Relaxed surfaces of YNi4Ru (Cmmm)

Miller indices refer to the conventional cell with roughly a = 4.9 Å, b = 8.6 Å, c = 4.0 Å. A slab's termination, or an adsorbate's site, needn't be the most stable one. Unless it was free, the lattice is the bulk crystal's, which may come from another functional.

A (110) slab (12 Ni, 3 Ru and 3 Y atoms, net moment 10.1 μB), relaxed in r2SCAN with the first 6 atoms held:
18
Lattice="4.0132 0 0 0 4.9282 0 0 0 26.7394" pbc="T T F"
Y 0 0.076 11.94
Ni 2.007 2.54 11.94
Ni 0 2.553 13.369
Ru 2.007 1.327 14.084
Ni 2.007 3.791 14.084
Ni 0 0.1 14.8
Ni 2.007 0.11 7.73
Y 0 2.486 7.813
Ni 0 0.08 9.09
Ru 2.007 3.765 9.735
Ni 2.007 1.315 9.824
Ni 0 2.536 10.553
Ni 2.007 0.07 16.242
Y 0 2.617 16.22
Ni 0 0.204 17.848
Ni 2.007 1.434 18.262
Ru 2.007 3.871 18.41
Ni 0 2.532 18.881

A (010) slab (12 Ni, 3 Ru and 3 Y atoms, net moment 10.9 μB), relaxed in r2SCAN with the first 6 atoms held:
18
Lattice="4.0132 0 0 0 4.966 0 0 0 26.6512" pbc="T T F"
Ru 2.007 0 11.907
Y 0 2.483 11.907
Ni 0 0 13.327
Ni 2.007 1.241 14.035
Ni 2.007 3.724 14.035
Ni 0 2.483 14.744
Y 0 0 7.749
Ru 2.007 2.483 7.666
Ni 0 2.483 8.993
Ni 2.007 1.228 9.757
Ni 2.007 3.738 9.757
Ni 0 0 10.482
Y 0 0 16.128
Ru 2.007 2.483 16.208
Ni 0 2.483 17.958
Ni 2.007 1.178 18.205
Ni 2.007 3.788 18.205
Ni 0 0 18.708

A (201) slab (40 Ni, 10 Ru and 10 Y atoms, net moment 31.6 μB), relaxed in r2SCAN:
60
Lattice="6.3556 0 0 1.3057 12.6439 0 0 0 25.8576" pbc="T T F"
Ru 0.269 0.246 7.715
Ni 2.43 0.419 8.759
Ni 4.807 1.301 8.83
Ni 0.665 2.387 8.755
Ni 1.852 4.649 8.834
Ni 3.114 6.629 8.838
Ni 5.449 7.667 8.823
Ni 1.205 8.718 8.844
Ni 2.423 10.957 8.819
Y 5.796 11.016 8.803
Y 5.222 4.652 8.86
Ru 2.913 2.643 9.614
Ru 3.51 8.886 9.573
Ni 3.73 0.555 10.835
Ni 5.056 2.66 10.83
Ni 0.945 3.7 10.832
Ni 3.179 4.769 10.827
Ni 4.439 6.875 10.834
Ni 5.692 8.992 10.803
Ni 1.584 9.983 10.84
Ni 3.815 11.045 10.806
Y 0.62 0.555 10.85
Y 1.296 6.904 10.905
Ru 6.03 11.179 11.843
Ru 5.395 4.86 11.871
Ni 5 0.737 12.915
Y 3.128 2.822 12.929
Ni 6.306 2.822 12.929
Ni 1.256 4.907 12.942
Ni 3.467 5.99 12.94
Ni 5.672 7.058 12.94
Y 3.781 9.144 12.929
Ni 6.959 9.144 12.929
Ni 1.891 11.229 12.917
Ni 4.095 12.298 12.918
Ru 0.861 0.783 13.987
Ru 1.532 7.108 14.015
Ni 3.078 0.874 15.031
Ni 5.312 1.944 15.025
Ni 1.2 2.984 15.028
Ni 2.527 5.089 15.023
Y 5.637 5.089 15.008
Ni 5.978 8.305 15.017
Ni 3.123 11.412 15.024
Y 6.266 11.384 14.953
Ni 3.748 7.242 15.051
Ni 1.871 9.296 15.055
Ru 3.344 3 16.244
Ru 4.052 9.402 16.285
Y 1.035 0.992 16.998
Ni 4.404 0.995 17.023
Ni 1.45 4.342 17.028
Ni 5.139 7.33 17.039
Ni 6.357 9.57 17.014
Ni 2.113 10.621 17.034
Ni 4.448 11.658 17.02
Ni 5.592 3.257 17.103
Ni 3.827 5.224 17.098
Y 1.766 7.272 17.055
Ru 5.988 5.397 18.143

A (221) slab (48 Ni, 12 Ru and 12 Y atoms, net moment 40.2 μB), relaxed in r2SCAN:
72
Lattice="9.4385 0 0 -2.6128 9.5038 0 0 0 26.6497" pbc="T T F"
Y 6.831 9.453 7.957
Ni 2.067 8.255 8.423
Ni 3.332 3.467 8.473
Ru 5.052 5.188 8.54
Ru 6.447 0.436 8.602
Ni 5.696 2.736 8.714
Ni 1.074 2.839 8.667
Ni 4.473 7.54 8.739
Ni -0.237 7.756 8.684
Ni 6.824 6.853 8.93
Ni 8.059 2.324 8.952
Y 3.512 0.941 9.605
Y 2.204 5.725 9.632
Ni 6.929 4.438 9.906
Ni 5.46 9.174 10.272
Ru 0.397 1.405 10.433
Ru -0.844 6.158 10.392
Ni -0.212 3.804 10.51
Ni 4.521 3.844 10.522
Ni -1.603 8.515 10.523
Ni 3.136 8.54 10.524
Ni 2.141 3.148 10.788
Ni 0.788 7.924 10.849
Y 6.822 1.924 11.435
Y 5.564 6.581 11.406
Ni 2.104 0.601 12.038
Ni 0.774 5.371 12.119
Ni 7.841 4.735 12.311
Ru 3.815 2.351 12.381
Ni 3.126 4.714 12.395
Ru 2.494 7.092 12.411
Ni 1.863 9.483 12.404
Ni 6.586 9.484 12.4
Ni 4.224 8.829 12.681
Ni 5.477 4.099 12.767
Y 0.809 2.802 13.303
Y -0.515 7.579 13.346
Ni 4.255 6.283 13.883
Ni 5.508 1.553 13.968
Ni 7.869 0.899 14.246
Ru 7.238 3.29 14.239
Ni 3.146 0.897 14.25
Ni 1.891 5.647 14.339
Ni 6.606 5.667 14.255
Ru 5.917 8.031 14.268
Ni -0.481 5.011 14.531
Ni 0.803 0.277 14.612
Y 4.169 3.8 15.244
Y 2.91 8.457 15.215
Ni -0.494 2.458 15.801
Ni -1.847 7.234 15.862
Ni 6.596 1.841 16.125
Ni 1.897 1.866 16.126
Ni 5.211 6.538 16.128
Ni 0.505 6.577 16.14
Ru -0.104 8.976 16.217
Ru 1.138 4.223 16.258
Ni 4.272 1.207 16.378
Ni 2.804 5.944 16.744
Y 7.529 4.656 17.018
Y 6.22 9.44 17.045
Ni 2.908 3.528 17.72
Ni 1.673 8.057 17.698
Ni 5.26 2.841 17.911
Ni 4.036 7.645 17.936
Ru 5.898 0.442 18.048
Ni 0.531 2.626 17.966
Ni -0.78 7.543 17.983
Ru 4.681 5.194 18.109
Ni 7.666 2.126 18.227
Ni 6.4 6.915 18.177
Y 2.901 0.928 18.693

A (131) slab (40 Ni, 10 Ru and 10 Y atoms, net moment 35.2 μB), relaxed in r2SCAN:
60
Lattice="8.5796 0 0 0.0436 9.4186 0 0 0 25.7991" pbc="T T F"
Ni 8.531 0.385 7.95
Ni 1.315 2.149 8.704
Ni 7.187 2.171 8.712
Ru 6.379 4.514 8.739
Ni 5.524 6.788 8.729
Ru 2.144 9.145 8.684
Y 4.293 2.223 8.835
Ni 2.161 4.569 8.782
Ni 2.972 6.814 8.754
Y 8.576 6.947 8.823
Ni 6.488 9.221 8.77
Ni 8.563 3.942 9.671
Ni 4.286 8.615 9.737
Ru 6.408 7.889 10.75
Ni 2.8 0.857 10.77
Ni 5.664 0.864 10.807
Y 8.541 0.86 10.82
Ru 2.121 3.213 10.76
Ni 6.404 3.21 10.8
Ni 7.126 5.542 10.824
Ni 1.393 5.577 10.816
Ni 2.125 7.909 10.783
Y 4.27 5.551 10.88
Ni 8.547 7.273 11.842
Ni 4.237 2.556 11.858
Ni 2.09 1.907 12.9
Ru 6.38 1.907 12.9
Ni 2.793 4.252 12.899
Ni 5.707 4.259 12.941
Y 8.545 4.251 12.909
Ru 2.112 6.616 12.9
Ni 6.402 6.616 12.9
Ni 1.431 8.98 12.9
Y 4.259 8.982 12.89
Ni 7.097 8.974 12.858
Ni 8.523 1.258 13.941
Ni 4.257 5.959 13.957
Y 8.534 7.682 14.919
Ru 2.06 0.601 15.039
Ni 6.356 0.604 14.999
Ni 7.096 2.95 14.992
Ni 1.381 2.957 15.029
Y 4.22 2.954 14.979
Ni 2.1 5.324 15.016
Ru 6.396 5.343 15.049
Ni 2.831 7.656 14.983
Ni 5.678 7.691 14.975
Ni 8.518 4.618 16.062
Ni 4.241 9.29 16.128
Y 8.468 1.591 16.964
Ni 6.316 4.011 17.029
Y 4.228 6.286 16.976
Ni 1.253 6.419 17.045
Ni 2.063 8.663 17.017
Ni 5.573 1.643 17.088
Ni 2.866 1.665 17.095
Ru 2.08 4.088 17.115
Ni 7.28 6.445 17.07
Ru 6.425 8.719 17.06
Ni 4.229 3.429 17.849

A (100) slab (40 Ni, 10 Ru and 10 Y atoms, net moment 34.1 μB), relaxed in r2SCAN:
60
Lattice="8.0265 0 0 0 8.514 0 0 0 27.7149" pbc="T T F"
Ni 2.007 2.219 7.865
Ni 2.007 6.295 7.865
Ru 2.007 0 8.784
Ru 6.02 0 8.886
Ni 4.017 1.373 8.952
Ni 8.022 1.373 8.952
Y 0.134 4.257 8.987
Y 3.879 4.257 8.987
Ni 4.017 7.141 8.952
Ni 8.022 7.141 8.952
Ni 6.02 2.085 10.122
Ni 6.02 6.429 10.122
Ni 2.007 2.128 10.179
Ni 2.007 6.386 10.179
Ru 6.02 4.257 11.275
Y 0.013 0 11.373
Y 4 0 11.373
Ni 4.017 2.83 11.371
Ni 8.023 2.83 11.371
Ru 2.007 4.257 11.425
Ni 4.017 5.684 11.371
Ni 8.023 5.684 11.371
Ni 2.007 2.122 12.642
Ni 6.02 2.145 12.6
Ni 2.007 6.392 12.642
Ni 6.02 6.369 12.6
Ru 6.02 0 13.821
Ru 2.007 0 13.894
Ni 0 1.413 13.857
Ni 4.013 1.413 13.857
Y 0 4.257 13.857
Y 4.013 4.257 13.857
Ni 0 7.101 13.857
Ni 4.013 7.101 13.857
Ni 2.007 2.145 15.115
Ni 6.02 2.122 15.073
Ni 2.007 6.369 15.115
Ni 6.02 6.392 15.073
Y 4.026 0 16.342
Y 8.014 0 16.342
Ni 0.003 2.83 16.344
Ni 4.01 2.83 16.344
Ru 6.02 4.257 16.29
Ni 0.003 5.684 16.344
Ni 4.01 5.684 16.344
Ru 2.007 4.257 16.44
Ni 6.02 2.128 17.536
Ni 6.02 6.386 17.536
Ni 2.007 2.085 17.593
Ni 2.007 6.429 17.593
Y 4.147 4.257 18.728
Y 7.892 4.257 18.728
Ru 2.007 0 18.828
Ni 0.004 1.373 18.763
Ni 4.009 1.373 18.763
Ni 0.004 7.141 18.763
Ni 4.009 7.141 18.763
Ru 6.02 0 18.931
Ni 6.02 2.219 19.85
Ni 6.02 6.295 19.85

A (111) slab (16 Ni, 4 Ru and 4 Y atoms, net moment 13.4 μB), relaxed in r2SCAN with the first 8 atoms held:
24
Lattice="4.9282 0 0 2.502 5.8743 0 0 0 26.0459" pbc="T T F"
Ni 2.451 4.44 11.557
Ni 4.89 0.98 12.046
Ni 4.904 3.395 12.535
Y 2.426 2.351 13.511
Ru 3.677 5.288 13.511
Ni 6.141 5.288 13.511
Ni 4.877 1.307 14.488
Ni 4.89 3.722 14.977
Ru 6.211 5.663 7.626
Ni 3.771 5.645 7.793
Y 4.96 2.891 7.884
Ni 2.509 1.618 8.663
Ni 2.425 4.087 9.086
Ni 4.871 0.643 9.595
Ni 1.208 2.541 10.58
Ru 3.674 2.559 10.581
Y 4.924 5.492 10.605
Ni 2.356 0.285 15.423
Ni 3.647 2.11 16.393
Y 2.373 5.048 16.352
Ru 1.124 2.159 16.555
Ni 4.765 4.046 17.44
Ni 2.402 0.511 17.761
Ni 2.582 3.017 18.231

A (041) slab (48 Ni, 12 Ru and 12 Y atoms, net moment 41.8 μB), relaxed in r2SCAN:
72
Lattice="9.4187 0 0 -2.6183 9.5806 0 0 0 26.5824" pbc="T T F"
Y 6.731 9.574 7.991
Ni 4.679 1.288 8.33
Ni 3.414 6.073 8.416
Ru 7.021 1.906 8.613
Ru 5.743 6.737 8.601
Ni 2.247 1.941 8.684
Ni 1.727 4.263 8.665
Ni 1.037 6.787 8.662
Ni 0.314 9.058 8.68
Ni -0.076 2.699 8.891
Ni -1.294 7.258 8.949
Y 3.292 8.633 9.548
Y 4.62 3.827 9.636
Ni -0.216 5.1 9.833
Ni 1.281 0.326 10.241
Ru 3.624 0.991 10.443
Ni 8.346 1.012 10.467
Ni 7.615 3.384 10.477
Ru 2.206 5.753 10.488
Ni 6.952 5.754 10.488
Ni 6.36 8.165 10.477
Ni 4.607 6.449 10.733
Ni 6.001 1.595 10.808
Y 1.207 2.934 11.374
Y -0.056 7.673 11.432
Ni 4.63 9.01 11.995
Ni 5.984 4.194 12.119
Ru -1.046 4.867 12.291
Ni 3.627 4.859 12.343
Ni 2.952 7.24 12.349
Ru 0.186 0.049 12.376
Ni 4.904 0.06 12.36
Ni 4.275 2.449 12.352
Ni 2.549 0.715 12.641
Ni 1.301 5.481 12.758
Y 7.285 1.996 13.314
Y 5.942 6.767 13.269
Ni 2.508 3.282 13.825
Ni 1.259 8.048 13.941
Ni 0.857 1.523 14.233
Ni 0.182 3.904 14.239
Ni -0.466 6.314 14.23
Ni -1.095 8.703 14.222
Ru 3.622 8.714 14.206
Ru 4.854 3.896 14.291
Ni 7.243 4.569 14.464
Ni 5.979 9.334 14.587
Y 3.864 1.09 15.15
Y 2.602 5.829 15.208
Ni 8.62 2.314 15.849
Ni 7.226 7.168 15.775
Ni 6.867 0.598 16.105
Ru 1.603 3.01 16.095
Ni 6.275 3.009 16.094
Ni 5.612 5.379 16.106
Ru 0.184 7.772 16.14
Ni 4.881 7.751 16.115
Ni 2.528 8.437 16.341
Ni 4.024 3.663 16.749
Y -0.811 4.936 16.946
Y 0.516 0.13 17.034
Ni 5.102 1.505 17.634
Ni 3.885 6.064 17.691
Ni 2.771 1.976 17.92
Ni 2.081 4.5 17.917
Ni 1.561 6.822 17.898
Ni 0.876 9.286 17.902
Ru 7.485 2.026 17.982
Ru 6.207 6.857 17.97
Ni 0.394 2.69 18.166
Ni -0.87 7.475 18.252
Y 3.878 8.769 18.592

A (130) slab (20 Ni, 5 Ru and 5 Y atoms, net moment 17.4 μB), relaxed in r2SCAN with the first 12 atoms held:
30
Lattice="4.0132 0 0 0 8.5796 0 0 0 26.3887" pbc="T T F"
Y 0 0.087 11.346
Ni 0 2.947 11.345
Ni 2.007 4.377 11.346
Ni 0 5.806 11.347
Ru 2.007 2.243 12.578
Ni 2.007 6.533 12.578
Ni 2.007 0.109 13.81
Ni 0 1.538 13.811
Y 0 4.399 13.81
Ni 0 7.259 13.809
Ni 2.007 2.265 15.042
Ru 2.007 6.554 15.042
Ru 2.007 2.18 7.704
Ni 2.007 6.518 7.74
Ni 0 1.478 8.782
Ni 0 7.293 8.832
Ni 2.007 0.067 8.867
Y 0 4.365 8.923
Ni 2.007 2.258 10.09
Ru 2.007 6.49 10.098
Y 0 0.16 16.203
Ni 0 2.998 16.234
Ni 2.007 4.388 16.275
Ni 0 5.861 16.27
Ni 2.007 6.508 17.526
Ru 2.007 2.253 17.591
Ni 2.007 0.039 18.538
Y 0 4.435 18.531
Ni 0 7.388 18.504
Ni 0 1.389 18.649
